Relaxed structures from a DFT study of CO2 adsorbed on Si-terminated CoSi2(111) precovered with 3.6 CO per nm²

They can include metastable forms and reference structures, such as a clean host or a free molecule. Learned potentials proposed many of the starting structures, and made any amorphous part.

A slab (C4Co36O4Si72), relaxed in rev-vdW-DF2 with the first 54 atoms held:
116
Lattice="11.3475 0 0 -5.6737 9.8272 0 0 0 27.5" pbc="T T F"
Si 0 2.184 6
Si 3.783 2.184 6
Si 7.565 2.184 6
Si -1.891 5.46 6
Si 1.891 5.46 6
Si 5.674 5.46 6
Si -3.782 8.735 6
Si 0 8.735 6
Si 3.783 8.735 6
Co 1.891 1.092 6.772
Co 5.674 1.092 6.772
Co 9.456 1.092 6.772
Co 0 4.368 6.772
Co 3.783 4.368 6.772
Co 7.565 4.368 6.772
Co -1.891 7.643 6.772
Co 1.891 7.643 6.772
Co 5.674 7.643 6.772
Si 0 0 7.544
Si 3.783 0 7.544
Si 7.565 0 7.544
Si -1.891 3.276 7.544
Si 1.891 3.276 7.544
Si 5.674 3.276 7.544
Si -3.783 6.552 7.544
Si 0 6.552 7.544
Si 3.783 6.552 7.544
Si 1.891 1.092 9.088
Si 5.674 1.092 9.088
Si 9.456 1.092 9.088
Si 0 4.368 9.088
Si 3.783 4.368 9.088
Si 7.565 4.368 9.088
Si -1.891 7.643 9.088
Si 1.891 7.643 9.088
Si 5.674 7.643 9.088
Co 0 0 9.861
Co 3.783 0 9.861
Co 7.565 0 9.861
Co -1.891 3.276 9.861
Co 1.891 3.276 9.861
Co 5.674 3.276 9.861
Co -3.783 6.552 9.861
Co 0 6.552 9.861
Co 3.783 6.552 9.861
Si 0 2.184 10.633
Si 3.783 2.184 10.633
Si 7.565 2.184 10.633
Si -1.891 5.46 10.633
Si 1.891 5.46 10.633
Si 5.674 5.46 10.633
Si -3.782 8.735 10.633
Si 0 8.735 10.633
Si 3.783 8.735 10.633
Si -0.009 0.028 12.162
Si 1.896 3.27 12.161
Si 5.646 3.292 12.177
Si 9.443 3.263 12.177
Si 3.756 6.548 12.167
Si -3.777 6.566 12.177
Si -0.013 6.575 12.167
Si -1.924 9.825 12.162
Si 1.895 9.826 12.167
Co 7.534 2.178 12.949
Co -1.883 5.454 12.947
Co 1.861 5.455 12.947
Co 5.662 5.488 12.948
Co 3.791 8.732 12.946
Co -0.014 8.763 12.946
Co 0.009 2.202 12.998
Co 3.77 2.166 12.996
Co -3.816 8.754 12.998
Si 5.66 1.097 13.722
Si 9.441 1.098 13.691
Si -0.012 4.377 13.721
Si 3.768 4.378 13.691
Si 7.552 4.375 13.685
Si -1.902 7.649 13.69
Si 1.877 7.652 13.682
Si 5.655 7.652 13.723
Si 1.877 1.1 13.751
Si 7.495 2.171 15.231
Si -1.869 5.445 15.229
Si 1.823 5.478 15.219
Si 5.651 5.524 15.229
Si 3.777 8.708 15.219
Si 0.002 8.785 15.218
Si -0.011 2.232 15.28
Si 3.784 2.168 15.279
Si -3.844 8.741 15.28
Co 9.426 1.103 16.003
Co 3.761 4.386 16.002
Co 7.542 4.381 15.997
Co -1.913 7.652 16.002
Co 1.867 7.658 16.008
Co 1.866 1.106 16.379
Co 5.646 1.109 16.358
Co -0.027 4.377 16.359
Co 5.653 7.655 16.356
Si 11.225 0.056 16.637
Si 9.332 3.239 16.643
Si 1.956 3.354 16.637
Si 5.659 3.4 16.642
Si -3.713 6.501 16.645
Si -1.905 9.732 16.637
Si 3.669 6.517 16.651
Si -0.02 6.665 16.652
Si 1.951 9.787 16.653
C 1.87 1.112 18.127
C 5.666 1.158 18.102
C -0.084 4.378 18.104
C 5.678 7.606 18.101
O 1.873 1.117 19.289
O 5.668 1.181 19.264
O -0.11 4.373 19.265
O 5.691 7.587 19.262

A slab (C4Co36O4Si72), relaxed in rev-vdW-DF2 with the first 54 atoms held:
116
Lattice="11.3475 0 0 -5.6737 9.8272 0 0 0 27.5" pbc="T T F"
Si 0 2.184 6
Si 3.783 2.184 6
Si 7.565 2.184 6
Si -1.891 5.46 6
Si 1.891 5.46 6
Si 5.674 5.46 6
Si -3.782 8.735 6
Si 0 8.735 6
Si 3.783 8.735 6
Co 1.891 1.092 6.772
Co 5.674 1.092 6.772
Co 9.456 1.092 6.772
Co 0 4.368 6.772
Co 3.783 4.368 6.772
Co 7.565 4.368 6.772
Co -1.891 7.643 6.772
Co 1.891 7.643 6.772
Co 5.674 7.643 6.772
Si 0 0 7.544
Si 3.783 0 7.544
Si 7.565 0 7.544
Si -1.891 3.276 7.544
Si 1.891 3.276 7.544
Si 5.674 3.276 7.544
Si -3.783 6.552 7.544
Si 0 6.552 7.544
Si 3.783 6.552 7.544
Si 1.891 1.092 9.088
Si 5.674 1.092 9.088
Si 9.456 1.092 9.088
Si 0 4.368 9.088
Si 3.783 4.368 9.088
Si 7.565 4.368 9.088
Si -1.891 7.643 9.088
Si 1.891 7.643 9.088
Si 5.674 7.643 9.088
Co 0 0 9.861
Co 3.783 0 9.861
Co 7.565 0 9.861
Co -1.891 3.276 9.861
Co 1.891 3.276 9.861
Co 5.674 3.276 9.861
Co -3.783 6.552 9.861
Co 0 6.552 9.861
Co 3.783 6.552 9.861
Si 0 2.184 10.633
Si 3.783 2.184 10.633
Si 7.565 2.184 10.633
Si -1.891 5.46 10.633
Si 1.891 5.46 10.633
Si 5.674 5.46 10.633
Si -3.782 8.735 10.633
Si 0 8.735 10.633
Si 3.783 8.735 10.633
Si 7.553 0.022 12.161
Si 11.319 0.017 12.182
Si 1.893 3.297 12.178
Si 5.66 3.284 12.151
Si 9.432 3.276 12.161
Si 3.765 6.54 12.177
Si -3.779 6.55 12.167
Si -0.026 6.567 12.173
Si -1.888 9.826 12.167
Co -0.012 2.216 12.949
Co 3.79 2.182 12.948
Co 5.68 5.454 12.948
Co -3.793 8.742 12.911
Co 3.749 8.731 12.949
Co 7.532 2.204 12.991
Co -1.903 5.445 12.996
Co 1.858 5.48 13
Co 0.008 8.754 12.996
Si 1.879 1.1 13.677
Si 5.658 1.104 13.723
Si 9.443 1.1 13.684
Si -0.017 4.376 13.748
Si 3.773 4.374 13.694
Si 7.547 4.377 13.723
Si -1.91 7.655 13.693
Si 1.876 7.656 13.748
Si 5.661 7.651 13.676
Si 0.004 2.207 15.231
Si 3.782 2.155 15.221
Si 5.7 5.476 15.221
Si 3.766 8.722 15.23
Si -3.829 8.764 15.172
Si 7.499 2.224 15.264
Si -1.948 5.447 15.279
Si 1.858 5.481 15.292
Si -0.017 8.793 15.279
Co 1.869 1.11 16.003
Co 9.434 1.106 15.991
Co 3.762 4.381 16.006
Co -1.919 7.661 16.006
Co 5.648 7.655 16.002
Co 5.655 1.104 16.371
Co -0.023 4.387 16.363
Co 7.547 4.38 16.371
Co 1.864 7.657 16.362
Si 11.337 0.007 16.642
Si 7.639 0.062 16.629
Si 9.442 3.184 16.63
Si 5.561 3.343 16.647
Si -0.113 6.619 16.619
Si 1.962 3.229 16.652
Si 3.859 6.515 16.652
Si -3.816 6.687 16.671
Si -2.024 9.791 16.671
C 5.64 1.066 18.117
C 0.021 4.394 18.109
C 7.576 4.415 18.117
C 1.889 7.626 18.109
O 5.643 1.049 19.279
O 0.039 4.407 19.271
O 7.595 4.424 19.279
O 1.893 7.613 19.271

A slab (C4Co36O4Si72), relaxed in rev-vdW-DF2 with the first 54 atoms held:
116
Lattice="11.3475 0 0 -5.6737 9.8272 0 0 0 27.5" pbc="T T F"
Si 0 2.184 6
Si 3.783 2.184 6
Si 7.565 2.184 6
Si -1.891 5.46 6
Si 1.891 5.46 6
Si 5.674 5.46 6
Si -3.782 8.735 6
Si 0 8.735 6
Si 3.783 8.735 6
Co 1.891 1.092 6.772
Co 5.674 1.092 6.772
Co 9.456 1.092 6.772
Co 0 4.368 6.772
Co 3.783 4.368 6.772
Co 7.565 4.368 6.772
Co -1.891 7.643 6.772
Co 1.891 7.643 6.772
Co 5.674 7.643 6.772
Si 0 0 7.544
Si 3.783 0 7.544
Si 7.565 0 7.544
Si -1.891 3.276 7.544
Si 1.891 3.276 7.544
Si 5.674 3.276 7.544
Si -3.783 6.552 7.544
Si 0 6.552 7.544
Si 3.783 6.552 7.544
Si 1.891 1.092 9.088
Si 5.674 1.092 9.088
Si 9.456 1.092 9.088
Si 0 4.368 9.088
Si 3.783 4.368 9.088
Si 7.565 4.368 9.088
Si -1.891 7.643 9.088
Si 1.891 7.643 9.088
Si 5.674 7.643 9.088
Co 0 0 9.861
Co 3.783 0 9.861
Co 7.565 0 9.861
Co -1.891 3.276 9.861
Co 1.891 3.276 9.861
Co 5.674 3.276 9.861
Co -3.783 6.552 9.861
Co 0 6.552 9.861
Co 3.783 6.552 9.861
Si 0 2.184 10.633
Si 3.783 2.184 10.633
Si 7.565 2.184 10.633
Si -1.891 5.46 10.633
Si 1.891 5.46 10.633
Si 5.674 5.46 10.633
Si -3.782 8.735 10.633
Si 0 8.735 10.633
Si 3.783 8.735 10.633
Si 3.774 0.005 12.145
Si 0 0 12.167
Si 7.535 0.021 12.178
Si 1.891 3.276 12.167
Si 5.652 3.272 12.161
Si 9.441 3.285 12.188
Si -3.79 6.573 12.161
Si -0.033 6.567 12.178
Si 3.785 6.55 12.171
Co 0.007 2.18 12.949
Co 1.878 5.466 12.909
Co 5.683 5.454 12.949
Co 3.77 8.744 12.909
Co 3.771 2.169 12.992
Co 7.532 2.204 13.005
Co -1.925 5.479 13.005
Co -3.776 8.753 12.992
Co -0.032 8.754 13
Si 1.878 1.1 13.716
Si 5.654 1.101 13.746
Si 9.447 1.097 13.693
Si -0.009 4.373 13.693
Si 3.768 4.381 13.678
Si 1.883 7.649 13.678
Si 5.655 7.65 13.678
Si -1.909 7.656 13.746
Si 7.545 4.379 13.756
Si 0.027 2.169 15.233
Si 1.891 5.487 15.171
Si 5.647 5.476 15.221
Si 3.76 8.723 15.171
Si 3.732 2.209 15.261
Si 7.533 2.199 15.299
Si -1.92 5.481 15.299
Si 0.004 8.733 15.28
Si -3.829 8.767 15.261
Co 9.441 1.104 16.006
Co -0.017 4.376 16.006
Co 3.763 4.383 16.004
Co 1.874 7.654 16.008
Co 5.651 7.654 16.004
Co 1.875 1.102 16.36
Co 5.654 1.107 16.378
Co 7.551 4.377 16.374
Co -1.913 7.654 16.378
Si 3.763 0.012 16.564
Si -1.806 3.227 16.649
Si 5.566 3.352 16.646
Si 7.445 6.608 16.646
Si 1.868 3.41 16.669
Si 0.096 6.495 16.674
Si 3.753 6.569 16.658
Si 1.989 9.773 16.674
Si 5.546 9.781 16.669
C 1.83 1.128 18.106
C 5.719 1.094 18.123
C 7.627 4.334 18.118
C -1.871 7.606 18.123
O 1.824 1.131 19.268
O 5.738 1.089 19.285
O 7.663 4.315 19.279
O -1.856 7.594 19.285

A slab (C5Co36O6Si72), relaxed in rev-vdW-DF2 with the first 54 atoms held:
119
Lattice="11.3475 0 0 -5.6737 9.8272 0 0 0 27.5" pbc="T T F"
Si 0 2.184 6
Si 3.783 2.184 6
Si 7.565 2.184 6
Si -1.891 5.46 6
Si 1.891 5.46 6
Si 5.674 5.46 6
Si -3.782 8.735 6
Si 0 8.735 6
Si 3.783 8.735 6
Co 1.891 1.092 6.772
Co 5.674 1.092 6.772
Co 9.456 1.092 6.772
Co 0 4.368 6.772
Co 3.783 4.368 6.772
Co 7.565 4.368 6.772
Co -1.891 7.643 6.772
Co 1.891 7.643 6.772
Co 5.674 7.643 6.772
Si 0 0 7.544
Si 3.783 0 7.544
Si 7.565 0 7.544
Si -1.891 3.276 7.544
Si 1.891 3.276 7.544
Si 5.674 3.276 7.544
Si -3.783 6.552 7.544
Si 0 6.552 7.544
Si 3.783 6.552 7.544
Si 1.891 1.092 9.088
Si 5.674 1.092 9.088
Si 9.456 1.092 9.088
Si 0 4.368 9.088
Si 3.783 4.368 9.088
Si 7.565 4.368 9.088
Si -1.891 7.643 9.088
Si 1.891 7.643 9.088
Si 5.674 7.643 9.088
Co 0 0 9.861
Co 3.783 0 9.861
Co 7.565 0 9.861
Co -1.891 3.276 9.861
Co 1.891 3.276 9.861
Co 5.674 3.276 9.861
Co -3.783 6.552 9.861
Co 0 6.552 9.861
Co 3.783 6.552 9.861
Si 0 2.184 10.633
Si 3.783 2.184 10.633
Si 7.565 2.184 10.633
Si -1.891 5.46 10.633
Si 1.891 5.46 10.633
Si 5.674 5.46 10.633
Si -3.782 8.735 10.633
Si 0 8.735 10.633
Si 3.783 8.735 10.633
Si 7.54 0.016 12.18
Si -1.877 3.296 12.176
Si 1.882 3.297 12.171
Si 5.651 3.273 12.163
Si 3.785 6.546 12.171
Si -3.786 6.581 12.163
Si -0.03 6.551 12.171
Si -1.889 9.819 12.159
Si 5.661 9.813 12.177
Co 3.755 2.174 12.94
Co 7.56 2.217 12.943
Co 5.687 5.455 12.94
Co 3.749 8.725 12.943
Co 0.016 2.171 12.951
Co -1.921 5.49 13.012
Co 1.876 5.484 12.954
Co -0.014 8.721 12.987
Co -3.773 8.753 12.994
Si 1.885 1.1 13.735
Si 5.666 1.104 13.681
Si 9.447 1.097 13.679
Si -0.01 4.367 13.684
Si 3.769 4.374 13.673
Si 7.554 4.381 13.721
Si 1.871 7.644 13.745
Si 5.658 7.644 13.684
Si -1.902 7.659 13.767
Si 0.046 2.171 15.243
Si 3.745 2.195 15.203
Si 7.538 2.253 15.217
Si 5.672 5.42 15.214
Si 1.872 5.491 15.24
Si 3.712 8.719 15.218
Si -1.929 5.488 15.302
Si 0.002 8.745 15.265
Si -3.799 8.781 15.269
Co 5.667 1.121 15.997
Co 9.444 1.101 15.988
Co -0.021 4.363 16.022
Co 3.755 4.368 15.98
Co 5.637 7.65 15.993
Co 1.846 7.661 16.313
Co 1.879 1.092 16.362
Co 7.558 4.388 16.366
Co -1.925 7.684 16.367
Si 3.867 0.093 16.634
Si 7.557 0.131 16.628
Si 9.494 3.207 16.592
Si 3.839 6.495 16.63
Si 7.436 6.612 16.631
Si 5.553 9.78 16.632
Si 1.932 3.322 16.746
Si 5.56 3.255 16.667
Si -0.052 6.524 16.756
C 0.423 4.618 17.821
C 1.833 0.97 18.103
C 7.611 4.356 18.11
C -2.025 7.765 18.111
C 2.011 7.795 18.053
O 1.33 3.861 18.383
O 0.075 5.748 18.396
O 2.11 7.884 19.206
O 1.816 0.902 19.262
O 7.647 4.345 19.271
O -2.076 7.805 19.27

A slab (C5Co36O6Si72), relaxed in rev-vdW-DF2 with the first 54 atoms held:
119
Lattice="11.3475 0 0 -5.6737 9.8272 0 0 0 27.5" pbc="T T F"
Si 0 2.184 6
Si 3.783 2.184 6
Si 7.565 2.184 6
Si -1.891 5.46 6
Si 1.891 5.46 6
Si 5.674 5.46 6
Si -3.782 8.735 6
Si 0 8.735 6
Si 3.783 8.735 6
Co 1.891 1.092 6.772
Co 5.674 1.092 6.772
Co 9.456 1.092 6.772
Co 0 4.368 6.772
Co 3.783 4.368 6.772
Co 7.565 4.368 6.772
Co -1.891 7.643 6.772
Co 1.891 7.643 6.772
Co 5.674 7.643 6.772
Si 0 0 7.544
Si 3.783 0 7.544
Si 7.565 0 7.544
Si -1.891 3.276 7.544
Si 1.891 3.276 7.544
Si 5.674 3.276 7.544
Si -3.783 6.552 7.544
Si 0 6.552 7.544
Si 3.783 6.552 7.544
Si 1.891 1.092 9.088
Si 5.674 1.092 9.088
Si 9.456 1.092 9.088
Si 0 4.368 9.088
Si 3.783 4.368 9.088
Si 7.565 4.368 9.088
Si -1.891 7.643 9.088
Si 1.891 7.643 9.088
Si 5.674 7.643 9.088
Co 0 0 9.861
Co 3.783 0 9.861
Co 7.565 0 9.861
Co -1.891 3.276 9.861
Co 1.891 3.276 9.861
Co 5.674 3.276 9.861
Co -3.783 6.552 9.861
Co 0 6.552 9.861
Co 3.783 6.552 9.861
Si 0 2.184 10.633
Si 3.783 2.184 10.633
Si 7.565 2.184 10.633
Si -1.891 5.46 10.633
Si 1.891 5.46 10.633
Si 5.674 5.46 10.633
Si -3.782 8.735 10.633
Si 0 8.735 10.633
Si 3.783 8.735 10.633
Si 7.534 0.014 12.174
Si -1.885 3.293 12.178
Si 1.885 3.304 12.167
Si 5.652 3.274 12.171
Si -0.035 6.549 12.162
Si -3.795 6.579 12.164
Si 3.785 6.554 12.169
Si -1.884 9.819 12.161
Si 5.662 9.814 12.176
Co 0.014 2.18 12.942
Co 7.556 2.213 12.94
Co 3.747 8.733 12.948
Co 3.762 2.175 12.952
Co -1.931 5.478 12.994
Co 1.876 5.497 12.953
Co 5.678 5.457 12.951
Co -0.011 8.711 12.997
Co -3.773 8.755 12.996
Si 1.886 1.103 13.721
Si 5.665 1.1 13.69
Si 9.446 1.103 13.678
Si -0.011 4.375 13.683
Si 3.767 4.374 13.668
Si 7.539 4.373 13.744
Si 5.656 7.648 13.686
Si -1.909 7.651 13.749
Si 1.88 7.651 13.739
Si 0.016 2.155 15.215
Si 3.75 2.198 15.231
Si 7.561 2.229 15.214
Si 5.645 5.425 15.23
Si 1.908 5.525 15.235
Si 3.716 8.745 15.226
Si -1.957 5.46 15.27
Si 0.003 8.713 15.277
Si -3.802 8.783 15.278
Co 5.666 1.09 16
Co 9.444 1.107 15.996
Co -0.019 4.382 15.992
Co 3.749 4.369 16.021
Co 5.632 7.649 15.985
Co 7.529 4.361 16.328
Co 1.877 1.099 16.362
Co -1.922 7.648 16.375
Co 1.869 7.667 16.377
Si 3.858 0.068 16.641
Si -1.815 3.222 16.634
Si 1.837 3.36 16.582
Si -0.016 6.46 16.628
Si 7.429 6.604 16.619
Si 7.56 0.133 16.656
Si 5.554 9.777 16.661
Si 5.605 3.168 16.77
Si 3.824 6.577 16.756
C 4.203 4.594 17.816
C 1.854 1.111 18.11
C 7.713 4.388 18.07
C -1.931 7.651 18.125
C 1.804 7.777 18.118
O 4.969 3.703 18.4
O 4.013 5.763 18.379
O 7.839 4.423 19.223
O 1.844 1.122 19.271
O -1.937 7.656 19.286
O 1.761 7.829 19.277

A slab (C5Co36O6Si72), relaxed in rev-vdW-DF2 with the first 54 atoms held:
119
Lattice="11.3475 0 0 -5.6737 9.8272 0 0 0 27.5" pbc="T T F"
Si 0 2.184 6
Si 3.783 2.184 6
Si 7.565 2.184 6
Si -1.891 5.46 6
Si 1.891 5.46 6
Si 5.674 5.46 6
Si -3.782 8.735 6
Si 0 8.735 6
Si 3.783 8.735 6
Co 1.891 1.092 6.772
Co 5.674 1.092 6.772
Co 9.456 1.092 6.772
Co 0 4.368 6.772
Co 3.783 4.368 6.772
Co 7.565 4.368 6.772
Co -1.891 7.643 6.772
Co 1.891 7.643 6.772
Co 5.674 7.643 6.772
Si 0 0 7.544
Si 3.783 0 7.544
Si 7.565 0 7.544
Si -1.891 3.276 7.544
Si 1.891 3.276 7.544
Si 5.674 3.276 7.544
Si -3.783 6.552 7.544
Si 0 6.552 7.544
Si 3.783 6.552 7.544
Si 1.891 1.092 9.088
Si 5.674 1.092 9.088
Si 9.456 1.092 9.088
Si 0 4.368 9.088
Si 3.783 4.368 9.088
Si 7.565 4.368 9.088
Si -1.891 7.643 9.088
Si 1.891 7.643 9.088
Si 5.674 7.643 9.088
Co 0 0 9.861
Co 3.783 0 9.861
Co 7.565 0 9.861
Co -1.891 3.276 9.861
Co 1.891 3.276 9.861
Co 5.674 3.276 9.861
Co -3.783 6.552 9.861
Co 0 6.552 9.861
Co 3.783 6.552 9.861
Si 0 2.184 10.633
Si 3.783 2.184 10.633
Si 7.565 2.184 10.633
Si -1.891 5.46 10.633
Si 1.891 5.46 10.633
Si 5.674 5.46 10.633
Si -3.782 8.735 10.633
Si 0 8.735 10.633
Si 3.783 8.735 10.633
Si 7.542 0 12.162
Si -1.877 3.292 12.178
Si 1.863 3.285 12.181
Si 5.664 3.264 12.18
Si -3.793 6.578 12.169
Si -0.013 6.56 12.16
Si 3.766 6.576 12.171
Si -1.895 9.825 12.159
Si 5.662 9.818 12.171
Co 3.75 2.172 12.944
Co 7.579 2.182 12.944
Co 5.663 5.468 12.9
Co -0.003 2.158 13.009
Co -1.903 5.499 12.959
Co 1.873 5.486 12.956
Co -0.013 8.722 12.981
Co -3.775 8.753 12.992
Co 3.747 8.753 12.992
Si 5.666 1.102 13.674
Si 9.443 1.099 13.742
Si -0.018 4.377 13.689
Si 3.764 4.375 13.667
Si 7.553 4.381 13.675
Si 1.868 7.647 13.749
Si 5.658 7.643 13.683
Si -1.9 7.655 13.742
Si 1.884 1.094 13.757
Si 3.762 2.209 15.216
Si 7.556 2.218 15.215
Si 5.642 5.437 15.16
Si -1.922 5.531 15.244
Si 1.87 5.496 15.242
Si -0.023 8.727 15.25
Si 0.004 2.184 15.306
Si -3.776 8.736 15.268
Si 3.718 8.737 15.27
Co 5.664 1.115 15.985
Co -0.031 4.38 16.028
Co 3.746 4.369 15.973
Co 7.546 4.386 15.999
Co 5.64 7.646 15.993
Co 1.846 7.667 16.322
Co 1.877 1.092 16.373
Co 9.451 1.107 16.37
Co -1.924 7.686 16.357
Si 3.866 0.087 16.628
Si 7.465 0.085 16.622
Si 5.64 3.315 16.647
Si -1.949 3.375 16.597
Si 3.852 6.478 16.649
Si 5.652 9.722 16.624
Si 1.929 3.329 16.747
Si 7.432 6.498 16.656
Si -0.059 6.531 16.764
C 0.42 4.625 17.827
C 1.86 0.996 18.117
C 9.49 1.176 18.116
C -2.076 7.743 18.097
C 2.043 7.768 18.062
O 1.321 3.859 18.385
O 0.081 5.757 18.405
O 2.162 7.857 19.213
O 1.851 0.941 19.276
O 9.519 1.218 19.276
O -2.151 7.782 19.256

A slab (C5Co36O6Si72), relaxed in rev-vdW-DF2 with the first 54 atoms held:
119
Lattice="11.3475 0 0 -5.6737 9.8272 0 0 0 27.5" pbc="T T F"
Si 0 2.184 6
Si 3.783 2.184 6
Si 7.565 2.184 6
Si -1.891 5.46 6
Si 1.891 5.46 6
Si 5.674 5.46 6
Si -3.782 8.735 6
Si 0 8.735 6
Si 3.783 8.735 6
Co 1.891 1.092 6.772
Co 5.674 1.092 6.772
Co 9.456 1.092 6.772
Co 0 4.368 6.772
Co 3.783 4.368 6.772
Co 7.565 4.368 6.772
Co -1.891 7.643 6.772
Co 1.891 7.643 6.772
Co 5.674 7.643 6.772
Si 0 0 7.544
Si 3.783 0 7.544
Si 7.565 0 7.544
Si -1.891 3.276 7.544
Si 1.891 3.276 7.544
Si 5.674 3.276 7.544
Si -3.783 6.552 7.544
Si 0 6.552 7.544
Si 3.783 6.552 7.544
Si 1.891 1.092 9.088
Si 5.674 1.092 9.088
Si 9.456 1.092 9.088
Si 0 4.368 9.088
Si 3.783 4.368 9.088
Si 7.565 4.368 9.088
Si -1.891 7.643 9.088
Si 1.891 7.643 9.088
Si 5.674 7.643 9.088
Co 0 0 9.861
Co 3.783 0 9.861
Co 7.565 0 9.861
Co -1.891 3.276 9.861
Co 1.891 3.276 9.861
Co 5.674 3.276 9.861
Co -3.783 6.552 9.861
Co 0 6.552 9.861
Co 3.783 6.552 9.861
Si 0 2.184 10.633
Si 3.783 2.184 10.633
Si 7.565 2.184 10.633
Si -1.891 5.46 10.633
Si 1.891 5.46 10.633
Si 5.674 5.46 10.633
Si -3.782 8.735 10.633
Si 0 8.735 10.633
Si 3.783 8.735 10.633
Si 11.323 0.016 12.176
Si 1.899 3.292 12.176
Si 5.662 3.294 12.172
Si 9.431 3.274 12.161
Si 3.748 6.545 12.163
Si 7.565 6.545 12.168
Si -0.01 6.585 12.158
Si -1.904 9.82 12.182
Si 1.894 9.821 12.159
Co -0.01 2.212 12.944
Co 7.536 2.173 12.941
Co -1.879 5.459 12.941
Co -3.814 8.726 12.949
Co 3.793 2.182 12.96
Co 1.849 5.483 13.006
Co 5.655 5.477 12.954
Co 3.772 8.718 12.988
Co 0.01 8.758 12.999
Si 1.881 1.098 13.684
Si 5.663 1.107 13.744
Si 9.443 1.104 13.681
Si -0.024 4.373 13.716
Si 3.763 4.374 13.694
Si 7.554 4.372 13.667
Si -1.906 7.648 13.69
Si 5.661 7.64 13.72
Si 1.877 7.658 13.74
Si -0.037 2.244 15.221
Si 7.516 2.203 15.211
Si -1.89 5.431 15.216
Si 5.67 5.471 15.234
Si -3.854 8.719 15.231
Si 3.819 2.207 15.257
Si 1.79 5.483 15.287
Si -0.009 8.787 15.278
Si 3.792 8.758 15.257
Co 1.874 1.105 15.991
Co 9.443 1.115 16
Co 7.546 4.377 15.971
Co -1.919 7.657 16.002
Co 3.703 4.421 16.054
Co 5.658 1.125 16.343
Co -0.029 4.379 16.383
Co 1.862 7.675 16.39
Co 5.644 7.654 16.354
Si 3.755 6.538 16.531
Si 7.638 0.09 16.634
Si 1.904 3.209 16.596
Si -3.718 6.496 16.648
Si -2.007 9.795 16.627
Si -0.009 0.125 16.651
Si 9.329 3.248 16.666
Si -0.125 6.61 16.655
Si 5.684 3.391 16.754
C 5.616 0.993 18.088
C -0.035 4.332 18.132
C 3.92 4.452 18.056
C 1.85 7.715 18.143
C 5.677 7.669 18.104
O 5.1 3.833 18.336
O 3.201 4.904 18.925
O 5.601 0.896 19.243
O -0.058 4.303 19.29
O 5.681 7.68 19.264
O 1.838 7.764 19.3

A slab (C4Co36O4Si72), relaxed in rev-vdW-DF2 with the first 54 atoms held:
116
Lattice="11.3475 0 0 -5.6737 9.8272 0 0 0 27.5" pbc="T T F"
Si 0 2.184 6
Si 3.783 2.184 6
Si 7.565 2.184 6
Si -1.891 5.46 6
Si 1.891 5.46 6
Si 5.674 5.46 6
Si -3.782 8.735 6
Si 0 8.735 6
Si 3.783 8.735 6
Co 1.891 1.092 6.772
Co 5.674 1.092 6.772
Co 9.456 1.092 6.772
Co 0 4.368 6.772
Co 3.783 4.368 6.772
Co 7.565 4.368 6.772
Co -1.891 7.643 6.772
Co 1.891 7.643 6.772
Co 5.674 7.643 6.772
Si 0 0 7.544
Si 3.783 0 7.544
Si 7.565 0 7.544
Si -1.891 3.276 7.544
Si 1.891 3.276 7.544
Si 5.674 3.276 7.544
Si -3.783 6.552 7.544
Si 0 6.552 7.544
Si 3.783 6.552 7.544
Si 1.891 1.092 9.088
Si 5.674 1.092 9.088
Si 9.456 1.092 9.088
Si 0 4.368 9.088
Si 3.783 4.368 9.088
Si 7.565 4.368 9.088
Si -1.891 7.643 9.088
Si 1.891 7.643 9.088
Si 5.674 7.643 9.088
Co 0 0 9.861
Co 3.783 0 9.861
Co 7.565 0 9.861
Co -1.891 3.276 9.861
Co 1.891 3.276 9.861
Co 5.674 3.276 9.861
Co -3.783 6.552 9.861
Co 0 6.552 9.861
Co 3.783 6.552 9.861
Si 0 2.184 10.633
Si 3.783 2.184 10.633
Si 7.565 2.184 10.633
Si -1.891 5.46 10.633
Si 1.891 5.46 10.633
Si 5.674 5.46 10.633
Si -3.782 8.735 10.633
Si 0 8.735 10.633
Si 3.783 8.735 10.633
Si 7.537 0.016 12.177
Si -1.886 3.291 12.177
Si 1.878 3.3 12.167
Si 5.648 3.273 12.167
Si -0.033 6.55 12.162
Si -3.791 6.58 12.162
Si 3.786 6.55 12.167
Si -1.887 9.821 12.161
Si 5.661 9.814 12.177
Co 0.008 2.179 12.948
Co 3.752 2.18 12.947
Co 7.553 2.212 12.948
Co 1.878 5.488 12.946
Co 5.682 5.457 12.946
Co 3.751 8.73 12.949
Co -1.924 5.479 12.998
Co -0.013 8.717 12.996
Co -3.773 8.753 12.998
Si 1.88 1.102 13.721
Si 5.659 1.103 13.691
Si 9.443 1.1 13.685
Si -0.011 4.373 13.691
Si 3.769 4.376 13.681
Si 7.547 4.376 13.723
Si 1.878 7.648 13.722
Si 5.658 7.649 13.691
Si -1.906 7.652 13.75
Si 0.023 2.17 15.229
Si 3.715 2.202 15.219
Si 7.543 2.249 15.229
Si 5.668 5.432 15.218
Si 1.892 5.51 15.219
Si 3.712 8.723 15.231
Si -1.952 5.466 15.28
Si 0.001 8.719 15.28
Si -3.794 8.784 15.279
Co 5.653 1.111 16.002
Co 9.433 1.106 15.997
Co -0.021 4.377 16.002
Co 3.758 4.383 16.008
Co 5.643 7.655 16.003
Co 1.865 1.101 16.359
Co 7.545 4.379 16.356
Co -1.918 7.658 16.379
Co 1.864 7.661 16.358
Si 3.848 0.078 16.636
Si 7.55 0.125 16.643
Si -1.821 3.225 16.645
Si -0.014 6.457 16.638
Si 7.442 6.607 16.635
Si 5.55 9.791 16.643
Si 5.561 3.242 16.652
Si 1.871 3.389 16.652
Si 3.843 6.512 16.653
C 1.815 1.099 18.103
C 7.577 4.333 18.1
C -1.929 7.665 18.127
C 1.89 7.711 18.102
O 1.794 1.092 19.265
O 7.594 4.316 19.262
O -1.938 7.672 19.288
O 1.896 7.735 19.264
